Relaxed structures: amorphous La50Nb24Zr21Hf5 oxide

A learned potential made each cell by melting and quenching, and DFT then relaxed it at 0 K.

A cell of the glass, with its volume free (HfLa17Nb9O66Zr8), relaxed in r2SCAN+rVV10:
101
Lattice="11.3867 0 0 0 11.3867 0 0 0 11.3867" pbc="T T T"
O 5.452 11.307 -0.001
O 3.384 6.147 0.136
O 8.385 0.495 0.195
O 1.426 7.763 0.289
O 3.566 9.374 0.639
O 0.122 5.589 0.699
O 7.491 9.431 0.692
O 10.55 2.906 0.83
O 4.565 2.925 1.229
O 7.661 3.784 1.246
Nb 9.167 10.388 1.225
O 2.066 0.08 1.284
Nb 1.909 6.025 1.34
Zr 5.495 9.541 1.267
La 6.53 1.606 1.354
O 1.864 3.976 1.365
O 10.82 0.164 1.578
Zr 0.832 1.638 1.642
La 6.572 5.935 1.936
O 10.192 8.527 1.863
La 1.157 9.447 2.067
O 9.058 6.032 2.205
O 5.464 7.891 2.437
O 3.725 5.541 2.584
O 5.57 10.917 2.742
Zr 3.436 3.579 2.76
O 1.582 7.047 2.825
La 9.356 3.8 2.995
O 8.684 10.478 3.028
O 2.339 1.862 3.17
Nb 9.647 7.401 3.343
O 7.753 2.027 3.511
O 11.296 2.526 3.496
O 2.777 9.494 3.691
O 7.158 4.708 4.132
La 3.651 7.413 4.108
O 8.017 7.836 4.082
La 3.632 0.124 4.17
O 4.803 3.07 4.2
O 11.117 8.236 4.396
La 7.008 10.144 4.547
O 10.231 5.936 4.584
O 2.314 4.01 4.689
Nb 1.099 2.222 4.954
Zr 6.708 2.798 4.969
O 1.121 0.374 5.13
O 5.794 0.74 5.446
O 5.447 8.343 5.378
O 4.672 5.596 5.571
Nb 3.802 3.984 5.947
La 6.998 6.506 5.859
Nb 11.124 7.121 6.001
O 2.979 1.996 6.168
O 0.094 2.739 6.406
O 7.996 3.354 6.521
O 1.691 7.615 6.527
O 3.542 10.685 6.451
O 7.689 9.248 6.692
O 0.32 5.442 6.783
O 10.76 8.959 6.822
O 5.34 3.061 6.867
O 9.364 6.892 6.948
La 1.286 10.239 7.087
Zr 4.74 0.787 7.315
O 2.917 4.489 7.495
La 4.396 8.633 7.533
La 9.828 4.331 7.737
Nb 9.09 8.908 7.77
O 6.154 7.138 7.976
O 6.704 0.951 8.086
Zr 1.678 6.171 8.227
La 1.717 2.5 8.285
Zr 6.916 2.871 8.324
O 9.276 10.602 8.527
O 5.002 10.568 8.603
O 0.976 0.32 8.768
O 7.46 5.071 8.816
O 3.424 6.881 8.885
O 3.852 1.776 8.986
O 0.178 7.126 9.019
O 8.654 2.704 9.345
O 11.104 2.963 9.256
O 2.619 9.409 9.287
O 8.246 8.164 9.354
O 1.688 4.625 9.829
Nb 6.676 6.852 9.775
La 6.995 10.605 9.766
La 10.396 0.771 10.068
O 9.978 4.903 10.228
O 6.266 3.009 10.272
O 5.452 8.223 10.442
La 3.137 0.003 10.535
La 4.078 3.978 10.583
Hf 3.176 7.997 10.614
Zr 8.017 4.265 10.705
Nb 0.175 3.925 10.934
O 5.833 5.5 10.878
O 1.3 2.088 11.025
La 10.268 7.377 10.966
O 10.215 9.837 11.048
O 8.028 6.383 11.194

A cell of the glass, with its volume free (Hf2La17Nb9O66Zr7), relaxed in r2SCAN+rVV10:
101
Lattice="11.3321 0 0 0 11.3321 0 0 0 11.3321" pbc="T T T"
O 7.718 10.65 0.085
La 1.884 0.066 0.164
La 9.583 9.237 0.228
O 2.388 8.972 0.255
Zr 3.792 5.363 0.479
O 10.253 6.933 0.493
O 11.043 11.044 0.568
Nb 0.829 4.192 0.696
O 0.912 2.286 0.788
O 1.334 6.311 1.088
La 6.252 2.74 1.2
Zr 6.296 9.891 1.365
O 5.49 0.526 1.579
O 7.44 8.042 1.582
O 9.329 1.568 1.726
O 4.496 6.942 1.669
O 7.704 4.965 1.818
Nb 6.373 6.318 1.902
O 2.579 4.18 1.958
O 5.166 4.644 2.183
O 11.004 4.631 2.246
Nb 10.966 6.654 2.305
O 10.186 8.584 2.537
O 4.623 9.667 2.529
O 2.222 0.049 2.608
La 2.896 8.185 2.701
Zr 4.169 0.272 3.116
La 0.224 1.534 3.055
O 7.558 10.174 3.078
Zr 8.461 0.763 3.359
O 7.113 2.324 3.426
O 9.475 6.412 3.536
Hf 8.392 8.187 3.479
Hf 3.685 4.214 3.56
O 0.859 7.212 3.627
O 4.283 2.321 3.694
O 6.746 6.856 3.791
O 10.253 11.186 3.976
La 8.633 4.253 4.075
O 9.726 2.298 4.315
O 3.929 6.209 4.266
O 4.95 11.157 4.851
O 2.511 8.767 4.981
La 0.186 9.508 4.998
O 2.439 4.106 5.115
O 8.536 8.853 5.318
O 7.761 0.507 5.386
O 0.906 1.584 5.363
O 6.109 4.83 5.551
Nb 5.287 6.648 5.616
O 5.473 8.53 5.569
La 5.86 2.009 5.681
O 0.042 4.529 5.852
La 1.729 6.437 5.865
Zr 6.859 10.107 5.898
O 7.976 3.203 6.162
Nb 1.366 3.016 6.383
La 9.67 1.335 6.523
O 8.982 5.648 6.576
O 0.084 7.909 6.654
La 3.666 9.873 6.702
O 1.538 10.616 6.805
O 4.007 6.303 6.942
O 5.641 0.007 7.192
Nb 7.354 4.832 7.205
O 6.687 6.753 7.186
O 10.321 10.412 7.193
O 2.894 2.666 7.39
La 9.194 8.029 7.594
O 11.246 2.759 7.729
Zr 10.562 4.723 7.718
O 7.615 9.727 7.657
O 5.949 3.2 7.797
O 1.344 5.276 8.037
Nb 0.491 10.138 8.32
O 8.711 3.968 8.516
O 4.929 8.697 8.538
La 3.696 4.396 8.671
O 8.282 1.253 8.802
O 2.112 8.798 8.77
O 10.229 6.231 9.02
O 6.601 5.148 9.054
Nb 7.118 2.638 9.267
La 6.378 10.707 9.327
O 0.555 0.287 9.399
Zr 6.058 7.157 9.406
O 10.824 8.908 9.499
O 7.875 7.782 9.76
La 0.902 6.899 9.93
O 3.661 10.766 9.919
O 3.831 6.731 10.125
Nb 3.614 8.93 10.121
O 5.925 1.6 10.172
O 2.112 4.656 10.651
La 8.651 5.476 10.732
O 10.742 4.077 10.816
La 10.015 1.625 10.889
O 7.954 3.15 10.932
O 4.674 3.927 10.857
O 5.416 8.967 11.017
O 6.278 6.219 11.319

A cell of the glass, with its volume free (Hf2La18Nb8O67Zr8), relaxed in r2SCAN+rVV10:
103
Lattice="11.5144 0 0 0 11.5144 0 0 0 11.5144" pbc="T T T"
O 3.278 2.141 0.133
O 1.934 6.909 0.363
La 11.156 7.609 0.415
O 10.41 9.942 0.614
Nb 0.72 10.754 0.569
O 2.455 10.025 0.81
La 1.596 4.447 0.857
O 9.757 1.384 1.04
La 7.685 2.59 0.971
O 8.824 7.011 1.007
O 5.187 3.596 1.216
O 10.888 5.334 1.168
Zr 3.477 8.188 1.253
La 4.715 0.382 1.472
O 4.933 6.927 1.845
O 7.405 9.176 1.833
O 7.457 4.724 1.87
Nb 9.188 5.5 2.105
O 0.9 2.706 2.163
O 0.177 11.485 2.339
O 6.704 1.289 2.498
O 4.611 9.558 2.484
Nb 10.778 1.781 2.563
Zr 5.274 4.952 2.71
O 10.757 8.299 2.743
O 9.698 3.486 2.752
O 3.115 4.952 2.811
O 2.361 7.997 2.89
La 9.445 10.17 2.857
O 3.244 0.603 3.249
Zr 6.111 8.262 3.2
La 2.698 2.633 3.849
O 6.343 6.29 3.789
O 9.291 6.02 3.859
O 9.788 0.969 4
Zr 2.364 6.42 4.141
O 5.071 3.617 4.273
O 0.626 5.654 4.398
La 3.075 10.08 4.382
O 7.529 8.627 4.589
La 6.773 1.854 4.795
O 0.578 2.596 4.771
La 10.919 7.714 4.982
O 4.768 8.453 5.073
O 10.118 9.944 5.099
La 10.327 4.088 5.163
O 1.857 8.04 5.527
O 5.085 11.48 5.46
O 8.047 3.717 5.744
O 3.606 5.983 5.676
La 7.476 6.145 5.721
O 7.946 0.069 5.945
Nb 9.818 0.024 6.105
O 0.552 11.501 6.061
O 2.878 2.04 6.387
La 6.535 9.629 6.437
O 9.717 6.174 6.475
O 10.16 1.905 6.618
Zr 0.766 1.851 6.671
Hf 3.522 7.754 6.767
O 3.276 9.971 6.893
La 4.29 4.095 6.971
O 5.714 2.182 7.058
Zr 4.329 0.668 7.152
O 0.299 3.933 7.431
O 6.311 5.138 7.507
O 10.999 8.221 7.503
O 7.901 7.757 7.67
O 10.003 10.87 7.843
O 5.155 8.165 7.868
La 0.912 10.057 7.941
La 7.879 3.347 8.123
Nb 9.607 7.27 8.243
O 5.739 11.062 8.311
O 3.617 5.94 8.384
O 0.642 1.171 8.628
O 2.301 8.049 8.609
O 3.086 0.217 8.877
O 9.631 5.437 8.963
O 7.989 1.389 9.217
O 3.839 2.821 9.157
Nb 11.252 4.299 9.153
La 5.947 6.493 9.396
La 4.067 9.675 9.466
O 10.018 3.025 9.673
O 0.678 6.02 9.805
La 10.092 0.606 9.931
Zr 2.197 1.701 9.934
Nb 2.545 6.593 9.859
Hf 6.618 0.169 10.009
O 9.544 7.998 10.048
O 6.33 4.134 10.136
O 1.149 3.499 10.206
O 0.646 9.972 10.289
O 6.623 8.369 10.411
O 3.948 7.675 10.689
Nb 4.713 3.405 10.836
O 3.581 4.987 10.821
O 8.175 10.789 10.822
O 5.94 1.69 11.11
O 5.221 10.67 11.119
O 0.799 0.913 11.317
Zr 8.121 8.839 11.445

A cell of the glass, with its volume free (Hf2La17Nb9O66Zr7), relaxed in r2SCAN+rVV10:
101
Lattice="11.4746 0 0 0 11.4746 0 0 0 11.4746" pbc="T T T"
Nb 3.508 7.376 0.055
O 10.477 5.203 0.226
O 8.375 0.634 0.335
O 5.179 6.421 0.341
La 0.334 9.665 0.404
O 4.759 0.443 0.629
O 10.106 7.992 0.616
La 1.254 4.479 0.716
O 4.286 9.041 0.651
O 1.826 7.751 0.832
Zr 2.906 1.11 1.12
O 7.527 6.339 1.682
La 8.743 4.434 1.804
O 1.609 11.294 1.845
O 9.867 10.576 1.99
O 7.63 2.264 2.12
O 5.911 4.283 2.204
Nb 8.555 0.5 2.314
O 1.868 2.711 2.258
Nb 5.604 6.139 2.312
O 3.661 6.635 2.289
La 8.564 8.475 2.276
O 7.219 10.663 2.477
O 0.8 5.753 2.583
La 4.86 10.133 2.648
O 0.368 8.899 2.7
Zr 1.862 7.677 3.033
O 6.116 8.035 2.978
O 3.967 1.273 3.057
O 10.155 1.393 3.138
La 0.183 10.976 3.717
O 9.997 7.001 3.819
O 2.89 9.279 3.79
Nb 2.617 2.419 3.937
O 10.035 4.028 3.945
La 6.102 2.597 3.98
Hf 0.002 5.407 4.344
O 5.509 5.941 4.308
O 7.99 0.88 4.406
O 4.027 3.452 4.578
O 8.085 8.925 4.734
Zr 9.54 2.214 4.929
O 1.392 3.84 4.868
O 1.546 6.735 4.927
O 5.465 9.814 4.939
O 1.936 1.019 4.971
Zr 6.2 7.769 5.067
O 10.678 9.372 5.331
O 7.795 3.409 5.37
Nb 9.55 7.884 5.476
La 3.49 5.46 5.706
O 7.865 6.563 5.687
O 10.742 0.817 5.836
La 3.204 10.132 6.015
La 7.133 10.864 6.042
O 5.39 1.044 6.09
O 10.506 6.09 6.126
O 4.349 7.659 6.125
Zr 8.719 4.863 6.452
O 10.176 3.357 6.713
La 0.93 2.464 6.829
O 6.716 8.512 7.1
O 1.404 9.328 7.191
O 4.08 3.342 7.423
O 9.607 8.245 7.468
O 2.792 0.798 7.607
Nb 4.47 1.55 7.641
La 10.96 10.506 7.568
O 2.309 5.514 7.673
La 0.689 7.072 7.728
O 4.55 9.983 7.917
O 8.518 10.628 8.044
Zr 4.812 7.915 8.118
O 8.109 4.756 8.277
O 4.845 5.882 8.377
O 0.06 1.226 8.648
Hf 7.922 8.715 8.692
O 1.794 3.19 8.938
O 10.884 5.593 9.128
O 5.314 1.088 9.239
Zr 3.478 4.532 9.179
O 8.256 1.649 9.338
La 9.754 3.518 9.522
O 6.204 7.98 9.544
O 3.46 8.131 9.763
O 8.665 7.206 9.876
O 0.164 8.041 9.91
Nb 1.268 1.71 10.05
La 6.675 5.655 10.049
Nb 8.638 11.448 10.031
O 10.335 10.694 10.099
O 5.135 3.865 10.163
O 7.277 10.143 10.203
La 4.645 10.407 10.225
Nb 10.37 6.831 10.575
O 2.125 0.114 10.717
O 2.734 5.622 10.757
O 11.456 2.48 11.13
O 8.001 3.918 11.112
La 6.339 2.252 11.246
O 2.688 2.623 11.245
